Relaxed structures: AlAs0.8125P0.1875/In0.5Al0.5P on GaAs(001)

Each layer is strained to the substrate's lattice, and an alloy is one quasirandom cell.

A superlattice of the two layers (Al36As20In12P28), relaxed in r2SCAN:
96
Lattice="7.9917 0 0 0 7.9917 0 0 0 33.8563" pbc="T T T"
Al 4.012 4.013 0.707
Al 7.975 4.023 0.686
Al 4.012 7.974 0.679
Al 7.975 7.965 0.679
As 1.994 4.025 2.092
As 5.997 4.009 2.128
As 2 7.962 2.079
As 5.992 7.979 2.116
Al 1.993 1.996 3.471
Al 5.999 1.996 3.51
Al 2.034 5.996 3.544
Al 5.958 5.996 3.554
As 0.01 1.997 4.92
As 3.986 1.997 4.895
As 0.003 5.996 4.932
P 3.993 5.995 4.909
Al 0.003 0.001 6.342
Al 0.003 3.996 6.342
Al 3.993 4.035 6.273
Al 3.993 7.953 6.273
As 2.023 4.002 7.728
As 5.97 4.001 7.723
As 2.022 7.986 7.724
As 5.97 7.987 7.72
Al 2.048 1.995 9.136
Al 5.944 1.996 9.135
Al 2.042 5.997 9.146
Al 5.95 5.997 9.145
As 0.001 1.996 10.511
P 3.995 1.991 10.503
As 0.002 5.996 10.515
P 3.994 6.001 10.508
Al 3.993 0.003 11.844
Al 3.993 3.993 11.813
Al 0.003 3.999 11.927
Al 0.003 7.989 11.933
As 2.027 0.002 13.317
As 2.042 3.995 13.288
As 5.95 4.002 13.273
As 5.966 7.987 13.302
Al 2.032 2.011 14.724
Al 5.963 2.011 14.69
Al 2.07 5.983 14.722
Al 5.923 5.982 14.714
As 7.989 5.905 16.023
As 7.976 2.089 16.066
P 4 5.997 16.128
As 4.018 1.993 16.17
Al 7.974 4.019 17.548
Al 4.011 4.055 17.517
Al 4.013 7.93 17.536
In 7.969 7.973 17.583
P 2.005 4.008 18.798
P 5.983 4.099 18.88
P 2.12 7.984 18.924
P 5.865 7.889 19.007
In 2.05 2.039 20.389
In 5.947 2.035 20.383
In 2.035 5.956 20.41
Al 5.959 5.957 20.371
P 7.875 5.989 21.745
P 0.001 1.995 21.85
P 4.12 5.875 21.865
P 4.001 2.104 21.989
Al 4.031 4.028 23.34
In 7.951 4.026 23.335
In 4.033 7.95 23.339
In 7.95 7.955 23.335
P 2.104 4.11 24.703
P 5.879 3.996 24.822
P 1.995 7.885 24.823
P 5.992 0.001 24.941
In 2.038 2.037 26.18
Al 5.959 2.033 26.187
Al 2.032 5.959 26.169
Al 5.961 5.961 26.177
P 0 5.87 27.423
P 7.883 2.115 27.54
P 3.999 5.989 27.55
P 4.112 2.001 27.667
Al 4.028 4.029 28.928
Al 7.957 4.031 28.911
Al 4.031 7.957 28.924
In 7.953 7.953 28.879
P 2.087 0.001 30.242
P 1.992 3.999 30.164
P 5.997 4.116 30.291
P 5.901 7.877 30.37
In 2.008 2.021 31.742
In 5.984 2.019 31.743
In 2.012 5.975 31.744
Al 5.978 5.977 31.773
P 4.089 5.977 33.215
P 7.899 5.991 33.182
P 0 2.001 33.282
P 3.996 2.012 33.298
